Relaxed structures from a DFT study of MoSi2 (I4/mmm); C11b structure, in biaxial tension in (110)

They can include metastable forms, forms that only their symmetry keeps from distorting, and reference structures, such as a clean host or a free molecule. Many lattices were held, and may come from another functional.

The crystal (MoSi2), relaxed in r2SCAN with its biaxial tensile strain held at 0.8% and its other strains free:
{"group": "Fmmm", "cell": {"a": 4.517, "b": 4.565, "c": 7.88}, "sites": [["Mo", "4a", 0, 0, 0], ["Si", "8i", 0, 0, 0.3356]]}

The crystal (MoSi2), relaxed in r2SCAN with its biaxial tensile strain held at 2% and its other strains free:
{"group": "Fmmm", "cell": {"a": 4.499, "b": 4.619, "c": 7.974}, "sites": [["Mo", "4a", 0, 0, 0], ["Si", "8i", 0, 0, 0.336]]}

The crystal (MoSi2), relaxed in r2SCAN with its biaxial tensile strain held at 4% and its other strains free:
{"group": "Fmmm", "cell": {"a": 4.471, "b": 4.71, "c": 8.13}, "sites": [["Mo", "4a", 0, 0, 0], ["Si", "8i", 0, 0, 0.3369]]}

The crystal (MoSi2), relaxed in r2SCAN with its biaxial tensile strain held at 6% and its other strains free:
{"group": "Fmmm", "cell": {"a": 4.444, "b": 4.8, "c": 8.287}, "sites": [["Mo", "4a", 0, 0, 0], ["Si", "8i", 0, 0, 0.338]]}

The crystal (MoSi2), relaxed in r2SCAN with its biaxial tensile strain held at 8% and its other strains free:
{"group": "Fmmm", "cell": {"a": 4.419, "b": 4.891, "c": 8.443}, "sites": [["Mo", "4a", 0, 0, 0], ["Si", "8i", 0, 0, 0.3391]]}

The crystal (MoSi2), relaxed in r2SCAN with its biaxial tensile strain held at 10% and its other strains free:
{"group": "Fmmm", "cell": {"a": 4.395, "b": 4.981, "c": 8.599}, "sites": [["Mo", "4a", 0, 0, 0], ["Si", "8i", 0, 0, 0.3403]]}

The crystal (MoSi2), relaxed in r2SCAN with its biaxial tensile strain held at 12% and its other strains free:
{"group": "Fmmm", "cell": {"a": 4.369, "b": 5.072, "c": 8.756}, "sites": [["Mo", "4a", 0, 0, 0], ["Si", "8i", 0, 0, 0.3416]]}

The crystal (MoSi2), relaxed in r2SCAN with its biaxial tensile strain held at 16% and its other strains free:
{"group": "Fmmm", "cell": {"a": 4.302, "b": 5.253, "c": 9.068}, "sites": [["Mo", "4a", 0, 0, 0], ["Si", "8i", 0, 0, 0.3448]]}

The crystal (MoSi2), relaxed in r2SCAN with its biaxial tensile strain held at 18% and its other strains free:
{"group": "Fmmm", "cell": {"a": 4.254, "b": 5.343, "c": 9.225}, "sites": [["Mo", "4a", 0, 0, 0], ["Si", "8i", 0, 0, 0.3471]]}

The crystal (MoSi2), relaxed in r2SCAN with its biaxial tensile strain held at 14% and its other strains free:
{"group": "Fmmm", "cell": {"a": 4.338, "b": 5.162, "c": 8.912}, "sites": [["Mo", "4a", 0, 0, 0], ["Si", "8i", 0, 0, 0.3431]]}

The crystal (MoSi2), relaxed in PBEsol with its biaxial tensile strain held at 0.8% and its other strains free:
{"group": "Fmmm", "cell": {"a": 4.501, "b": 4.55, "c": 7.886}, "sites": [["Mo", "4a", 0, 0, 0], ["Si", "8i", 0, 0, 0.3353]]}

The crystal (MoSi2), relaxed in PBEsol with its biaxial tensile strain held at 2% and its other strains free:
{"group": "Fmmm", "cell": {"a": 4.483, "b": 4.604, "c": 7.98}, "sites": [["Mo", "4a", 0, 0, 0], ["Si", "8i", 0, 0, 0.3357]]}

The crystal (MoSi2), relaxed in PBEsol with its biaxial tensile strain held at 4% and its other strains free:
{"group": "Fmmm", "cell": {"a": 4.454, "b": 4.694, "c": 8.136}, "sites": [["Mo", "4a", 0, 0, 0], ["Si", "8i", 0, 0, 0.3366]]}

The crystal (MoSi2), relaxed in PBEsol with its biaxial tensile strain held at 6% and its other strains free:
{"group": "Fmmm", "cell": {"a": 4.424, "b": 4.785, "c": 8.293}, "sites": [["Mo", "4a", 0, 0, 0], ["Si", "8i", 0, 0, 0.3376]]}

The crystal (MoSi2), relaxed in PBEsol with its biaxial tensile strain held at 8% and its other strains free:
{"group": "Fmmm", "cell": {"a": 4.397, "b": 4.875, "c": 8.449}, "sites": [["Mo", "4a", 0, 0, 0], ["Si", "8i", 0, 0, 0.3384]]}

The crystal (MoSi2), relaxed in PBEsol with its biaxial tensile strain held at 10% and its other strains free:
{"group": "Fmmm", "cell": {"a": 4.37, "b": 4.965, "c": 8.606}, "sites": [["Mo", "4a", 0, 0, 0], ["Si", "8i", 0, 0, 0.3393]]}

The crystal (MoSi2), relaxed in PBEsol with its biaxial tensile strain held at 12% and its other strains free:
{"group": "Fmmm", "cell": {"a": 4.337, "b": 5.056, "c": 8.762}, "sites": [["Mo", "4a", 0, 0, 0], ["Si", "8i", 0, 0, 0.3404]]}

The crystal (MoSi2), relaxed in PBEsol with its biaxial tensile strain held at 16% and its other strains free:
{"group": "Fmmm", "cell": {"a": 4.262, "b": 5.236, "c": 9.075}, "sites": [["Mo", "4a", 0, 0, 0], ["Si", "8i", 0, 0, 0.3434]]}

The crystal (MoSi2), relaxed in PBEsol with its biaxial tensile strain held at 18% and its other strains free:
{"group": "Fmmm", "cell": {"a": 4.208, "b": 5.326, "c": 9.232}, "sites": [["Mo", "4a", 0, 0, 0], ["Si", "8i", 0, 0, 0.3459]]}

The crystal (MoSi2), relaxed in PBEsol with its biaxial tensile strain held at 14% and its other strains free:
{"group": "Fmmm", "cell": {"a": 4.303, "b": 5.146, "c": 8.919}, "sites": [["Mo", "4a", 0, 0, 0], ["Si", "8i", 0, 0, 0.3418]]}

The crystal (MoSi2), relaxed in RPBE with its biaxial tensile strain held at 0.8% and its other strains free:
{"group": "Fmmm", "cell": {"a": 4.555, "b": 4.604, "c": 7.962}, "sites": [["Mo", "4a", 0, 0, 0], ["Si", "8i", 0, 0, 0.3353]]}

The crystal (MoSi2), relaxed in RPBE with its biaxial tensile strain held at 2% and its other strains free:
{"group": "Fmmm", "cell": {"a": 4.537, "b": 4.659, "c": 8.057}, "sites": [["Mo", "4a", 0, 0, 0], ["Si", "8i", 0, 0, 0.3357]]}

The crystal (MoSi2), relaxed in RPBE with its biaxial tensile strain held at 4% and its other strains free:
{"group": "Fmmm", "cell": {"a": 4.508, "b": 4.75, "c": 8.215}, "sites": [["Mo", "4a", 0, 0, 0], ["Si", "8i", 0, 0, 0.3366]]}

The crystal (MoSi2), relaxed in RPBE with its biaxial tensile strain held at 6% and its other strains free:
{"group": "Fmmm", "cell": {"a": 4.479, "b": 4.841, "c": 8.373}, "sites": [["Mo", "4a", 0, 0, 0], ["Si", "8i", 0, 0, 0.3375]]}

The crystal (MoSi2), relaxed in RPBE with its biaxial tensile strain held at 8% and its other strains free:
{"group": "Fmmm", "cell": {"a": 4.452, "b": 4.933, "c": 8.531}, "sites": [["Mo", "4a", 0, 0, 0], ["Si", "8i", 0, 0, 0.3383]]}

The crystal (MoSi2), relaxed in RPBE with its biaxial tensile strain held at 10% and its other strains free:
{"group": "Fmmm", "cell": {"a": 4.426, "b": 5.024, "c": 8.689}, "sites": [["Mo", "4a", 0, 0, 0], ["Si", "8i", 0, 0, 0.3393]]}

The crystal (MoSi2), relaxed in RPBE with its biaxial tensile strain held at 12% and its other strains free:
{"group": "Fmmm", "cell": {"a": 4.395, "b": 5.115, "c": 8.847}, "sites": [["Mo", "4a", 0, 0, 0], ["Si", "8i", 0, 0, 0.3404]]}

The crystal (MoSi2), relaxed in RPBE with its biaxial tensile strain held at 16% and its other strains free:
{"group": "Fmmm", "cell": {"a": 4.322, "b": 5.298, "c": 9.163}, "sites": [["Mo", "4a", 0, 0, 0], ["Si", "8i", 0, 0, 0.3436]]}

The crystal (MoSi2), relaxed in RPBE with its biaxial tensile strain held at 18% and its other strains free:
{"group": "Fmmm", "cell": {"a": 4.269, "b": 5.389, "c": 9.321}, "sites": [["Mo", "4a", 0, 0, 0], ["Si", "8i", 0, 0, 0.3463]]}

The crystal (MoSi2), relaxed in RPBE with its biaxial tensile strain held at 14% and its other strains free:
{"group": "Fmmm", "cell": {"a": 4.362, "b": 5.207, "c": 9.005}, "sites": [["Mo", "4a", 0, 0, 0], ["Si", "8i", 0, 0, 0.3419]]}
